Relaxed surfaces of Zr32C31 (Pm-3m)

Miller indices refer to the conventional cell with roughly a = 9.4 Å. A slab's termination, or an adsorbate's site, needn't be the most stable one. Unless it was free, the lattice is the bulk crystal's, which may come from another functional.

A (100) slab (31 C and 32 Zr atoms), relaxed in RPBE with the first 32 atoms held:
63
Lattice="9.4689 0 0 0 9.4689 0 0 0 22.1112" pbc="T T F"
C 2.367 0 6.264
C 7.102 0 6.264
C 0 2.367 6.264
C 4.734 2.368 6.267
C 2.368 4.734 6.267
C 7.101 4.734 6.267
C 0 7.102 6.264
C 4.734 7.101 6.267
Zr 0 0 6.353
Zr 4.734 0 6.352
Zr 2.367 2.367 6.355
Zr 7.101 2.367 6.355
Zr 0 4.734 6.352
Zr 4.734 4.734 6.355
Zr 2.367 7.101 6.355
Zr 7.101 7.101 6.355
C 0 0 8.627
Zr 2.364 0 8.627
C 4.734 0 8.627
Zr 7.105 0 8.627
Zr 0 2.364 8.627
C 2.367 2.367 8.627
Zr 4.734 2.35 8.627
C 7.102 2.367 8.627
C 0 4.734 8.627
Zr 2.35 4.734 8.627
C 4.734 4.734 8.627
Zr 7.119 4.734 8.627
Zr 0 7.105 8.627
C 2.367 7.102 8.627
Zr 4.734 7.119 8.627
C 7.102 7.102 8.627
Zr 4.734 0 10.95
Zr 0 4.734 10.95
Zr 4.734 4.734 10.898
Zr 0 0 10.96
C 2.364 0 10.996
C 7.105 0 10.996
C 0 2.364 10.996
Zr 2.369 2.369 10.972
C 4.734 2.369 11.019
Zr 7.1 2.369 10.972
C 2.369 4.734 11.019
C 7.1 4.734 11.019
C 0 7.105 10.996
Zr 2.369 7.1 10.972
C 4.734 7.1 11.019
Zr 7.1 7.1 10.972
Zr 2.336 0 13.247
Zr 7.133 0 13.247
Zr 0 2.336 13.247
Zr 0 7.133 13.247
C 0 0 13.331
C 4.734 0 13.324
Zr 4.734 2.241 13.27
C 0 4.734 13.324
Zr 2.241 4.734 13.27
Zr 7.228 4.734 13.27
Zr 4.734 7.228 13.27
C 2.379 2.379 13.375
C 7.09 2.379 13.375
C 2.379 7.09 13.375
C 7.09 7.09 13.375

A (100) slab (31 C and 32 Zr atoms), relaxed in RPBE with the first 31 atoms held:
63
Lattice="9.4689 0 0 0 9.4689 0 0 0 22.1112" pbc="T T F"
C 2.381 2.381 6.23
C 7.088 2.381 6.23
C 2.381 7.088 6.23
C 7.088 7.088 6.23
C 0 0 6.269
C 4.734 0 6.278
Zr 4.734 2.245 6.337
C 0 4.734 6.278
Zr 2.245 4.734 6.337
Zr 7.224 4.734 6.337
Zr 4.734 7.224 6.337
Zr 2.338 0 6.356
Zr 7.131 0 6.356
Zr 0 2.338 6.356
Zr 0 7.131 6.356
Zr 0 0 8.621
C 2.367 0 8.618
Zr 4.734 0 8.634
C 7.102 0 8.618
C 0 2.367 8.618
Zr 2.37 2.37 8.614
C 4.734 2.377 8.608
Zr 7.099 2.37 8.614
Zr 0 4.734 8.634
C 2.377 4.734 8.608
C 7.092 4.734 8.608
C 0 7.102 8.618
Zr 2.37 7.099 8.614
C 4.734 7.092 8.608
Zr 7.099 7.099 8.614
Zr 4.734 4.734 8.708
C 0 0 10.994
Zr 2.365 0 10.964
C 4.734 0 10.991
Zr 7.104 0 10.964
Zr 0 2.365 10.964
C 2.368 2.368 10.985
Zr 4.734 2.356 10.968
C 7.101 2.368 10.985
C 0 4.734 10.991
Zr 2.356 4.734 10.968
C 4.734 4.734 10.962
Zr 7.113 4.734 10.968
Zr 0 7.104 10.964
C 2.368 7.101 10.985
Zr 4.734 7.113 10.968
C 7.101 7.101 10.985
Zr 2.368 2.368 13.249
Zr 7.101 2.368 13.249
Zr 4.734 4.734 13.246
Zr 2.368 7.101 13.249
Zr 7.101 7.101 13.249
Zr 0 0 13.252
C 2.368 0 13.342
Zr 4.734 0 13.252
C 7.101 0 13.342
C 0 2.368 13.342
C 4.734 2.37 13.338
Zr 0 4.734 13.252
C 2.37 4.734 13.338
C 7.099 4.734 13.338
C 0 7.101 13.342
C 4.734 7.099 13.338

A (100) slab with O added as an adsorbate (31 C, 1 O and 32 Zr atoms), relaxed in RPBE with the first 32 atoms held:
64
Lattice="9.4689 0 0 0 9.4689 0 0 0 22.1112" pbc="T T F"
C 2.367 0 6.264
C 7.102 0 6.264
C 0 2.367 6.264
C 4.734 2.368 6.267
C 2.368 4.734 6.267
C 7.101 4.734 6.267
C 0 7.102 6.264
C 4.734 7.101 6.267
Zr 0 0 6.353
Zr 4.734 0 6.352
Zr 2.367 2.367 6.355
Zr 7.101 2.367 6.355
Zr 0 4.734 6.352
Zr 4.734 4.734 6.355
Zr 2.367 7.101 6.355
Zr 7.101 7.101 6.355
C 0 0 8.627
Zr 2.364 0 8.627
C 4.734 0 8.627
Zr 7.105 0 8.627
Zr 0 2.364 8.627
C 2.367 2.367 8.627
Zr 4.734 2.35 8.627
C 7.102 2.367 8.627
C 0 4.734 8.627
Zr 2.35 4.734 8.627
C 4.734 4.734 8.627
Zr 7.119 4.734 8.627
Zr 0 7.105 8.627
C 2.367 7.102 8.627
Zr 4.734 7.119 8.627
C 7.102 7.102 8.627
Zr 4.734 4.734 10.925
Zr 0 0 10.971
C 2.366 0 11.004
Zr 4.734 0 10.96
C 7.103 0 11.004
C 0 2.366 11.004
Zr 2.361 2.361 10.964
C 4.734 2.373 11.02
Zr 7.108 2.361 10.964
Zr 0 4.734 10.96
C 2.373 4.734 11.02
C 7.096 4.734 11.02
C 0 7.103 11.004
Zr 2.361 7.108 10.964
C 4.734 7.096 11.02
Zr 7.108 7.108 10.964
Zr 4.734 2.326 13.242
Zr 2.327 4.734 13.242
Zr 7.142 4.734 13.242
Zr 4.734 7.143 13.242
Zr 2.364 0 13.26
C 4.734 0 13.346
Zr 7.104 0 13.26
Zr 0 2.365 13.26
C 0 4.734 13.345
O 4.734 4.734 13.324
Zr 0 7.104 13.26
C 0 0 13.353
C 2.374 2.374 13.357
C 7.095 2.374 13.357
C 2.374 7.095 13.357
C 7.095 7.095 13.357

A (100) slab with H added as an adsorbate (31 C, 1 H and 32 Zr atoms), relaxed in RPBE with the first 32 atoms held:
64
Lattice="9.4689 0 0 0 9.4689 0 0 0 22.1112" pbc="T T F"
C 2.367 0 6.264
C 7.102 0 6.264
C 0 2.367 6.264
C 4.734 2.368 6.267
C 2.368 4.734 6.267
C 7.101 4.734 6.267
C 0 7.102 6.264
C 4.734 7.101 6.267
Zr 0 0 6.353
Zr 4.734 0 6.352
Zr 2.367 2.367 6.355
Zr 7.101 2.367 6.355
Zr 0 4.734 6.352
Zr 4.734 4.734 6.355
Zr 2.367 7.101 6.355
Zr 7.101 7.101 6.355
C 0 0 8.627
Zr 2.364 0 8.627
C 4.734 0 8.627
Zr 7.105 0 8.627
Zr 0 2.364 8.627
C 2.367 2.367 8.627
Zr 4.734 2.35 8.627
C 7.102 2.367 8.627
C 0 4.734 8.627
Zr 2.35 4.734 8.627
C 4.734 4.734 8.627
Zr 7.119 4.734 8.627
Zr 0 7.105 8.627
C 2.367 7.102 8.627
Zr 4.734 7.119 8.627
C 7.102 7.102 8.627
Zr 4.734 0 10.949
Zr 0 4.734 10.949
Zr 4.734 4.734 10.884
Zr 0 0 10.963
C 2.364 0 10.999
C 7.105 0 10.999
C 0 2.364 10.999
Zr 2.368 2.368 10.97
C 4.734 2.372 11.021
Zr 7.101 2.368 10.97
C 2.372 4.734 11.021
C 7.097 4.734 11.02
C 0 7.105 10.999
Zr 2.368 7.101 10.97
C 4.734 7.097 11.021
Zr 7.101 7.101 10.97
C 0 0 13.344
Zr 2.341 0 13.251
C 4.734 0 13.335
Zr 7.128 0 13.251
Zr 4.735 2.235 13.263
Zr 0 2.341 13.251
C -0.001 4.734 13.336
Zr 2.235 4.734 13.263
H 4.734 4.734 13.275
Zr 7.234 4.734 13.263
Zr 0 7.128 13.251
Zr 4.735 7.234 13.263
C 2.387 2.387 13.388
C 7.082 2.387 13.387
C 2.387 7.082 13.388
C 7.082 7.082 13.387

A (100) slab with H added as an adsorbate (31 C, 1 H and 32 Zr atoms), relaxed in RPBE with the first 31 atoms held:
64
Lattice="9.4689 0 0 0 9.4689 0 0 0 22.1112" pbc="T T F"
C 2.381 2.381 6.23
C 7.088 2.381 6.23
C 2.381 7.088 6.23
C 7.088 7.088 6.23
C 0 0 6.269
C 4.734 0 6.278
Zr 4.734 2.245 6.337
C 0 4.734 6.278
Zr 2.245 4.734 6.337
Zr 7.224 4.734 6.337
Zr 4.734 7.224 6.337
Zr 2.338 0 6.356
Zr 7.131 0 6.356
Zr 0 2.338 6.356
Zr 0 7.131 6.356
Zr 0 0 8.621
C 2.367 0 8.618
Zr 4.734 0 8.634
C 7.102 0 8.618
C 0 2.367 8.618
Zr 2.37 2.37 8.614
C 4.734 2.377 8.608
Zr 7.099 2.37 8.614
Zr 0 4.734 8.634
C 2.377 4.734 8.608
C 7.092 4.734 8.608
C 0 7.102 8.618
Zr 2.37 7.099 8.614
C 4.734 7.092 8.608
Zr 7.099 7.099 8.614
Zr 4.734 4.734 8.708
Zr 2.366 0 10.953
C 4.736 0 11.006
Zr 7.104 -0.001 10.98
C 9.467 0 11.007
Zr 0.004 2.37 10.962
C 2.367 2.37 10.982
Zr 4.73 2.36 10.968
C 7.101 2.366 11.001
C 0.001 4.735 10.988
Zr 2.356 4.735 10.964
C 4.732 4.735 10.961
Zr 7.113 4.734 10.957
Zr 0.004 7.099 10.962
C 2.367 7.1 10.982
Zr 4.73 7.109 10.967
C 7.1 7.102 11
Zr 0.047 0.001 13.238
Zr 4.685 0 13.241
Zr 2.367 2.378 13.245
Zr 7.099 2.417 13.239
Zr 0.009 4.735 13.247
Zr 4.724 4.735 13.242
Zr 2.367 7.091 13.245
Zr 7.099 7.053 13.238
C 2.366 0.001 13.33
C 0.006 2.375 13.34
C 4.727 2.378 13.338
C 2.369 4.735 13.335
C 7.098 4.736 13.328
C 0.006 7.095 13.341
C 4.727 7.093 13.338
C 7.097 0.003 13.378
H 7.167 9.427 14.505

A (100) slab with N added as an adsorbate (31 C, 1 N and 32 Zr atoms), relaxed in RPBE with the first 32 atoms held:
64
Lattice="9.4689 0 0 0 9.4689 0 0 0 22.1112" pbc="T T F"
C 2.367 0 6.264
C 7.102 0 6.264
C 0 2.367 6.264
C 4.734 2.368 6.267
C 2.368 4.734 6.267
C 7.101 4.734 6.267
C 0 7.102 6.264
C 4.734 7.101 6.267
Zr 0 0 6.353
Zr 4.734 0 6.352
Zr 2.367 2.367 6.355
Zr 7.101 2.367 6.355
Zr 0 4.734 6.352
Zr 4.734 4.734 6.355
Zr 2.367 7.101 6.355
Zr 7.101 7.101 6.355
C 0 0 8.627
Zr 2.364 0 8.627
C 4.734 0 8.627
Zr 7.105 0 8.627
Zr 0 2.364 8.627
C 2.367 2.367 8.627
Zr 4.734 2.35 8.627
C 7.102 2.367 8.627
C 0 4.734 8.627
Zr 2.35 4.734 8.627
C 4.734 4.734 8.627
Zr 7.119 4.734 8.627
Zr 0 7.105 8.627
C 2.367 7.102 8.627
Zr 4.734 7.119 8.627
C 7.102 7.102 8.627
Zr 4.734 4.734 10.949
Zr 0 0 10.98
C 2.367 0 11.003
Zr 4.734 0 10.975
C 7.102 0 11.003
C 0 2.367 11.003
Zr 2.364 2.364 10.968
C 4.735 2.372 11.005
Zr 7.105 2.364 10.968
Zr 0 4.734 10.975
C 2.372 4.734 11.004
C 7.097 4.734 11.004
C 0 7.102 11.003
Zr 2.364 7.105 10.968
C 4.735 7.097 11.005
Zr 7.105 7.105 10.968
Zr 4.735 2.378 13.245
Zr 2.378 4.734 13.245
Zr 7.09 4.734 13.245
Zr 4.735 7.091 13.245
Zr 2.376 0 13.264
C 4.735 0 13.343
Zr 7.093 0 13.264
Zr 0 2.376 13.265
C 2.376 2.376 13.347
C 7.093 2.376 13.347
C 0 4.734 13.343
N 4.735 4.734 13.309
Zr 0 7.093 13.265
C 2.376 7.093 13.347
C 7.093 7.093 13.347
C 0 0 13.35

A (100) slab with O added as an adsorbate (31 C, 1 O and 32 Zr atoms), relaxed in r2SCAN with the first 32 atoms held:
64
Lattice="9.4257 0 0 0 9.4257 0 0 0 22.079" pbc="T T F"
Zr 0 0 6.349
C 2.356 0 6.284
Zr 4.713 0 6.347
C 7.07 0 6.284
C 0 2.356 6.284
C 4.713 2.357 6.288
Zr 0 4.713 6.347
C 2.357 4.713 6.288
C 7.069 4.713 6.288
C 0 7.07 6.284
C 4.713 7.069 6.288
Zr 2.357 2.357 6.353
Zr 7.069 2.357 6.353
Zr 4.713 4.713 6.35
Zr 2.357 7.069 6.353
Zr 7.069 7.069 6.353
C 0 0 8.616
Zr 2.353 0 8.616
C 4.713 0 8.616
Zr 7.073 0 8.616
Zr 4.713 2.339 8.616
Zr 0 2.353 8.616
C 2.356 2.356 8.616
C 7.07 2.356 8.616
C 0 4.713 8.616
Zr 2.339 4.713 8.616
C 4.713 4.713 8.616
Zr 7.086 4.713 8.616
Zr 0 7.073 8.616
C 2.356 7.07 8.616
Zr 4.713 7.086 8.616
C 7.07 7.07 8.616
Zr 4.713 0 10.943
Zr 2.35 2.35 10.947
Zr 7.076 2.35 10.947
Zr 0 4.713 10.943
Zr 4.713 4.713 10.909
Zr 2.35 7.076 10.947
Zr 7.076 7.076 10.947
Zr 0 0 10.955
C 2.355 0 10.989
C 7.071 0 10.989
C 0 2.355 10.989
C 4.713 2.363 11.004
C 2.363 4.713 11.004
C 7.063 4.713 11.004
C 0 7.071 10.989
C 4.713 7.063 11.004
Zr 2.354 0 13.235
Zr 7.072 0 13.235
Zr 4.713 2.317 13.214
Zr 0 2.354 13.235
Zr 2.318 4.713 13.214
Zr 7.108 4.713 13.215
Zr 0 7.072 13.235
Zr 4.713 7.109 13.214
C 0 0 13.31
C 4.713 0 13.301
C 2.367 2.367 13.315
C 7.058 2.367 13.315
C 0 4.713 13.301
O 4.712 4.713 13.256
C 2.367 7.058 13.315
C 7.058 7.059 13.315

A (100) slab with H added as an adsorbate (31 C, 1 H and 32 Zr atoms), relaxed in r2SCAN with the first 32 atoms held:
64
Lattice="9.4257 0 0 0 9.4257 0 0 0 22.079" pbc="T T F"
Zr 0 0 6.349
C 2.356 0 6.284
Zr 4.713 0 6.347
C 7.07 0 6.284
C 0 2.356 6.284
C 4.713 2.357 6.288
Zr 0 4.713 6.347
C 2.357 4.713 6.288
C 7.069 4.713 6.288
C 0 7.07 6.284
C 4.713 7.069 6.288
Zr 2.357 2.357 6.353
Zr 7.069 2.357 6.353
Zr 4.713 4.713 6.35
Zr 2.357 7.069 6.353
Zr 7.069 7.069 6.353
C 0 0 8.616
Zr 2.353 0 8.616
C 4.713 0 8.616
Zr 7.073 0 8.616
Zr 4.713 2.339 8.616
Zr 0 2.353 8.616
C 2.356 2.356 8.616
C 7.07 2.356 8.616
C 0 4.713 8.616
Zr 2.339 4.713 8.616
C 4.713 4.713 8.616
Zr 7.086 4.713 8.616
Zr 0 7.073 8.616
C 2.356 7.07 8.616
Zr 4.713 7.086 8.616
C 7.07 7.07 8.616
Zr 0 0 10.944
Zr 4.713 0 10.929
Zr 0 4.713 10.929
Zr 4.713 4.713 10.863
C 2.354 0 10.985
C 7.072 0 10.985
C 0 2.354 10.985
Zr 2.357 2.357 10.951
C 4.713 2.361 11.005
Zr 7.068 2.357 10.952
C 2.361 4.713 11.004
C 7.064 4.713 11.005
C 0 7.072 10.985
Zr 2.357 7.068 10.951
C 4.713 7.064 11.005
Zr 7.068 7.068 10.952
Zr 2.329 0 13.225
Zr 7.097 0 13.225
Zr 4.713 2.222 13.235
Zr 0 2.329 13.225
Zr 2.223 4.713 13.235
H 4.71 4.713 13.205
Zr 7.204 4.713 13.235
Zr 0 7.097 13.225
Zr 4.713 7.203 13.235
C 0 0 13.301
C 4.713 0 13.293
C 2.379 2.379 13.344
C 7.046 2.379 13.344
C 0 4.713 13.293
C 2.379 7.046 13.344
C 7.046 7.046 13.344

A (100) slab with H added as an adsorbate (31 C, 1 H and 32 Zr atoms), relaxed in r2SCAN with the first 31 atoms held:
64
Lattice="9.4257 0 0 0 9.4257 0 0 0 22.079" pbc="T T F"
C 2.372 2.372 6.248
C 7.054 2.372 6.248
C 2.372 7.054 6.248
C 7.054 7.054 6.248
C 0 0 6.283
C 4.713 0 6.293
Zr 4.713 2.239 6.336
C 0 4.713 6.293
Zr 2.239 4.713 6.336
Zr 7.187 4.713 6.336
Zr 4.713 7.187 6.336
Zr 2.328 0 6.353
Zr 7.098 0 6.353
Zr 0 2.328 6.353
Zr 0 7.098 6.353
Zr 0 0 8.61
C 2.356 0 8.607
Zr 4.713 0 8.624
C 7.07 0 8.607
C 0 2.356 8.607
Zr 2.359 2.359 8.604
C 4.713 2.366 8.597
Zr 7.067 2.359 8.604
Zr 0 4.713 8.624
C 2.366 4.713 8.597
C 7.059 4.713 8.597
C 0 7.07 8.607
Zr 2.359 7.067 8.604
C 4.713 7.059 8.597
Zr 7.067 7.067 8.604
Zr 4.713 4.713 8.697
Zr 2.359 0.004 10.944
Zr 7.067 0.004 10.943
Zr 4.713 2.346 10.946
Zr 0 2.355 10.934
Zr 2.349 4.709 10.949
C 4.713 4.711 10.945
Zr 7.077 4.708 10.949
Zr 4.713 7.08 10.939
C 4.713 0.001 10.97
C 2.359 2.356 10.966
C 7.068 2.356 10.966
C 0 4.716 10.989
C 2.354 7.068 10.984
C 7.07 7.068 10.982
Zr 9.425 7.073 10.957
C 0 9.424 10.989
Zr 0.001 0.046 13.212
Zr 4.714 0.008 13.222
Zr 2.367 2.356 13.219
Zr 7.06 2.356 13.22
Zr 0.001 4.664 13.216
Zr 4.714 4.702 13.218
Zr 2.405 7.067 13.213
Zr 7.023 7.067 13.211
C 2.364 0.004 13.298
C 7.065 0.004 13.299
C 0.002 2.354 13.287
C 4.714 2.357 13.292
C 2.366 4.706 13.295
C 7.062 4.706 13.296
C 0.004 7.064 13.333
C 4.716 7.065 13.286
H 9.345 7.169 14.45

A (100) slab with N added as an adsorbate (31 C, 1 N and 32 Zr atoms), relaxed in r2SCAN with the first 32 atoms held:
64
Lattice="9.4257 0 0 0 9.4257 0 0 0 22.079" pbc="T T F"
Zr 0 0 6.349
C 2.356 0 6.284
Zr 4.713 0 6.347
C 7.07 0 6.284
C 0 2.356 6.284
C 4.713 2.357 6.288
Zr 0 4.713 6.347
C 2.357 4.713 6.288
C 7.069 4.713 6.288
C 0 7.07 6.284
C 4.713 7.069 6.288
Zr 2.357 2.357 6.353
Zr 7.069 2.357 6.353
Zr 4.713 4.713 6.35
Zr 2.357 7.069 6.353
Zr 7.069 7.069 6.353
C 0 0 8.616
Zr 2.353 0 8.616
C 4.713 0 8.616
Zr 7.073 0 8.616
Zr 4.713 2.339 8.616
Zr 0 2.353 8.616
C 2.356 2.356 8.616
C 7.07 2.356 8.616
C 0 4.713 8.616
Zr 2.339 4.713 8.616
C 4.713 4.713 8.616
Zr 7.086 4.713 8.616
Zr 0 7.073 8.616
C 2.356 7.07 8.616
Zr 4.713 7.086 8.616
C 7.07 7.07 8.616
Zr 4.713 4.713 10.931
Zr 0 0 10.963
C 2.356 0 10.988
Zr 4.713 0 10.957
C 7.069 0 10.988
C 0 2.356 10.988
Zr 2.352 2.352 10.95
C 4.713 2.36 10.99
Zr 7.073 2.352 10.95
Zr 0 4.713 10.957
C 2.361 4.713 10.99
C 7.065 4.713 10.99
C 0 7.069 10.988
Zr 2.352 7.073 10.95
C 4.713 7.065 10.99
Zr 7.073 7.073 10.95
Zr 2.365 0 13.241
Zr 7.061 0 13.241
Zr 0 2.364 13.241
Zr 4.713 2.367 13.218
Zr 2.368 4.712 13.218
Zr 7.058 4.712 13.218
Zr 0 7.061 13.241
Zr 4.713 7.057 13.218
C 0 0 13.306
C 4.713 0 13.3
C 2.367 2.367 13.302
C 7.059 2.367 13.302
C 0 4.713 13.3
N 4.713 4.713 13.253
C 2.367 7.059 13.302
C 7.059 7.059 13.302

A (100) slab with OH added as an adsorbate (31 C, 1 H, 1 O and 32 Zr atoms), relaxed in r2SCAN with the first 32 atoms held:
65
Lattice="9.4257 0 0 0 9.4257 0 0 0 22.079" pbc="T T F"
Zr 0 0 6.349
C 2.356 0 6.284
Zr 4.713 0 6.347
C 7.07 0 6.284
C 0 2.356 6.284
C 4.713 2.357 6.288
Zr 0 4.713 6.347
C 2.357 4.713 6.288
C 7.069 4.713 6.288
C 0 7.07 6.284
C 4.713 7.069 6.288
Zr 2.357 2.357 6.353
Zr 7.069 2.357 6.353
Zr 4.713 4.713 6.35
Zr 2.357 7.069 6.353
Zr 7.069 7.069 6.353
C 0 0 8.616
Zr 2.353 0 8.616
C 4.713 0 8.616
Zr 7.073 0 8.616
Zr 4.713 2.339 8.616
Zr 0 2.353 8.616
C 2.356 2.356 8.616
C 7.07 2.356 8.616
C 0 4.713 8.616
Zr 2.339 4.713 8.616
C 4.713 4.713 8.616
Zr 7.086 4.713 8.616
Zr 0 7.073 8.616
C 2.356 7.07 8.616
Zr 4.713 7.086 8.616
C 7.07 7.07 8.616
Zr 4.713 4.713 10.814
Zr 0 0 10.945
Zr 4.713 0 10.933
Zr 0 4.713 10.933
C 2.355 0 10.987
C 7.071 0 10.987
C 0 2.355 10.987
Zr 2.356 2.355 10.951
C 4.713 2.37 11.015
Zr 7.071 2.355 10.951
C 2.37 4.713 11.015
C 7.056 4.713 11.015
C 0 7.071 10.987
Zr 2.355 7.07 10.951
C 4.713 7.055 11.015
Zr 7.07 7.07 10.951
Zr 2.334 0 13.228
Zr 7.092 0 13.228
Zr 4.713 2.242 13.235
Zr 0 2.334 13.228
Zr 2.243 4.713 13.235
Zr 7.184 4.713 13.235
Zr 0 7.092 13.228
Zr 4.713 7.183 13.235
C 0 0 13.301
C 4.713 0 13.307
C 2.363 2.363 13.334
C 7.063 2.363 13.334
C 0 4.713 13.307
C 2.363 7.063 13.334
C 7.063 7.063 13.334
O 4.713 4.713 13.821
H 4.714 4.713 14.788

A (100) slab with Cl added as an adsorbate (31 C, 1 Cl and 32 Zr atoms), relaxed in r2SCAN with the first 32 atoms held:
64
Lattice="9.4257 0 0 0 9.4257 0 0 0 22.079" pbc="T T F"
Zr 0 0 6.349
C 2.356 0 6.284
Zr 4.713 0 6.347
C 7.07 0 6.284
C 0 2.356 6.284
C 4.713 2.357 6.288
Zr 0 4.713 6.347
C 2.357 4.713 6.288
C 7.069 4.713 6.288
C 0 7.07 6.284
C 4.713 7.069 6.288
Zr 2.357 2.357 6.353
Zr 7.069 2.357 6.353
Zr 4.713 4.713 6.35
Zr 2.357 7.069 6.353
Zr 7.069 7.069 6.353
C 0 0 8.616
Zr 2.353 0 8.616
C 4.713 0 8.616
Zr 7.073 0 8.616
Zr 4.713 2.339 8.616
Zr 0 2.353 8.616
C 2.356 2.356 8.616
C 7.07 2.356 8.616
C 0 4.713 8.616
Zr 2.339 4.713 8.616
C 4.713 4.713 8.616
Zr 7.086 4.713 8.616
Zr 0 7.073 8.616
C 2.356 7.07 8.616
Zr 4.713 7.086 8.616
C 7.07 7.07 8.616
Zr 4.713 4.713 10.822
Zr 0 0 10.933
Zr 4.713 0 10.929
Zr 0 4.713 10.929
C 2.355 0 10.98
C 7.07 0 10.98
C 0 2.355 10.98
Zr 2.36 2.36 10.956
C 4.713 2.367 11.018
Zr 7.065 2.36 10.956
C 2.367 4.713 11.018
C 7.059 4.713 11.018
C 0 7.07 10.98
Zr 2.36 7.065 10.956
C 4.713 7.059 11.018
Zr 7.065 7.065 10.956
Zr 2.321 0 13.217
Zr 7.104 0 13.217
Zr 0 2.321 13.217
Zr 0 7.105 13.217
C 0 0 13.293
C 4.713 0 13.307
Zr 4.713 2.213 13.263
C 2.352 2.352 13.32
C 7.073 2.352 13.32
C 0 4.713 13.307
Zr 2.213 4.713 13.263
Zr 7.213 4.713 13.263
C 2.352 7.074 13.321
C 7.074 7.074 13.321
Zr 4.713 7.213 13.264
Cl 4.713 4.713 14.522
